Relaxed structures from a DFT study of BH2 adsorbed on Mo(110)

They can include metastable forms and reference structures, such as a clean host or a free molecule. Learned potentials proposed many of the starting structures, and made any amorphous part.

A slab (BH2Mo64), relaxed in rev-vdW-DF2 with the first 32 atoms held:
67
Lattice="10.9074 0 0 -3.6358 10.2836 0 0 0 22.5" pbc="T T F"
Mo 0 0 6
Mo 2.727 0 6
Mo 5.454 0 6
Mo 8.181 0 6
Mo -0.909 2.571 6
Mo 1.818 2.571 6
Mo 4.545 2.571 6
Mo 7.272 2.571 6
Mo -1.818 5.142 6
Mo 0.909 5.142 6
Mo 3.636 5.142 6
Mo 6.363 5.142 6
Mo -2.727 7.713 6
Mo 0 7.713 6
Mo 2.727 7.713 6
Mo 5.454 7.713 6
Mo 0.909 1.285 8.226
Mo 3.636 1.285 8.226
Mo 6.363 1.285 8.226
Mo 9.089 1.285 8.226
Mo 0 3.856 8.226
Mo 2.727 3.856 8.226
Mo 5.454 3.856 8.226
Mo 8.181 3.856 8.226
Mo -0.909 6.427 8.226
Mo 1.818 6.427 8.226
Mo 4.545 6.427 8.226
Mo 7.272 6.427 8.226
Mo -1.818 8.998 8.226
Mo 0.909 8.998 8.226
Mo 3.636 8.998 8.226
Mo 6.363 8.998 8.226
Mo 5.464 0.015 10.452
Mo -0.906 2.566 10.466
Mo 1.818 2.571 10.456
Mo 4.541 2.575 10.466
Mo 7.272 2.571 10.471
Mo 0.902 5.145 10.473
Mo 3.629 5.147 10.462
Mo 6.357 5.144 10.466
Mo 9.079 5.127 10.451
Mo -2.722 7.707 10.473
Mo 0 7.713 10.453
Mo 2.722 7.719 10.473
Mo 5.454 7.713 10.456
Mo -3.629 10.279 10.462
Mo -0.902 10.281 10.473
Mo 4.55 10.282 10.466
Mo 0.918 1.274 12.606
Mo 3.625 1.311 12.593
Mo 6.367 1.292 12.599
Mo 9.094 1.282 12.598
Mo 0.01 3.831 12.593
Mo 2.718 3.868 12.606
Mo 5.449 3.86 12.597
Mo 8.176 3.851 12.599
Mo 1.831 6.418 12.617
Mo 4.531 6.432 12.606
Mo 7.244 6.428 12.593
Mo -1.832 9.008 12.619
Mo 3.663 8.997 12.593
Mo 6.376 8.994 12.606
Mo -0.93 6.399 12.657
Mo 0.929 9.027 12.656
B 0.001 7.712 14.076
H -0.629 6.821 14.686
H 0.629 8.602 14.687

A slab (BH2Mo64), relaxed in rev-vdW-DF2 with the first 32 atoms held:
67
Lattice="10.9074 0 0 -3.6358 10.2836 0 0 0 22.5" pbc="T T F"
Mo 0 0 6
Mo 2.727 0 6
Mo 5.454 0 6
Mo 8.181 0 6
Mo -0.909 2.571 6
Mo 1.818 2.571 6
Mo 4.545 2.571 6
Mo 7.272 2.571 6
Mo -1.818 5.142 6
Mo 0.909 5.142 6
Mo 3.636 5.142 6
Mo 6.363 5.142 6
Mo -2.727 7.713 6
Mo 0 7.713 6
Mo 2.727 7.713 6
Mo 5.454 7.713 6
Mo 0.909 1.285 8.226
Mo 3.636 1.285 8.226
Mo 6.363 1.285 8.226
Mo 9.089 1.285 8.226
Mo 0 3.856 8.226
Mo 2.727 3.856 8.226
Mo 5.454 3.856 8.226
Mo 8.181 3.856 8.226
Mo -0.909 6.427 8.226
Mo 1.818 6.427 8.226
Mo 4.545 6.427 8.226
Mo 7.272 6.427 8.226
Mo -1.818 8.998 8.226
Mo 0.909 8.998 8.226
Mo 3.636 8.998 8.226
Mo 6.363 8.998 8.226
Mo 2.737 0.014 10.452
Mo -0.909 2.571 10.456
Mo 1.814 2.575 10.466
Mo 4.545 2.57 10.472
Mo 7.276 2.566 10.465
Mo 0.903 5.146 10.461
Mo 3.63 5.144 10.466
Mo 6.352 5.127 10.451
Mo 9.082 5.145 10.474
Mo -2.727 7.713 10.453
Mo -0.005 7.719 10.473
Mo 2.727 7.713 10.456
Mo 5.459 7.707 10.473
Mo -3.629 10.281 10.473
Mo 1.824 10.282 10.466
Mo 4.552 10.278 10.462
Mo 0.899 1.311 12.592
Mo 3.64 1.292 12.599
Mo 6.369 1.281 12.597
Mo 9.097 1.273 12.606
Mo 8.191 3.831 12.593
Mo -0.009 3.867 12.606
Mo 2.722 3.86 12.598
Mo 5.449 3.851 12.598
Mo -0.894 6.417 12.616
Mo 1.805 6.433 12.606
Mo 4.518 6.428 12.592
Mo 0.937 8.997 12.593
Mo 3.651 8.995 12.606
Mo 6.352 9.006 12.62
Mo 7.252 6.4 12.658
Mo -1.797 9.026 12.656
B 8.18 7.712 14.079
H 7.553 6.815 14.685
H -2.098 8.598 14.692
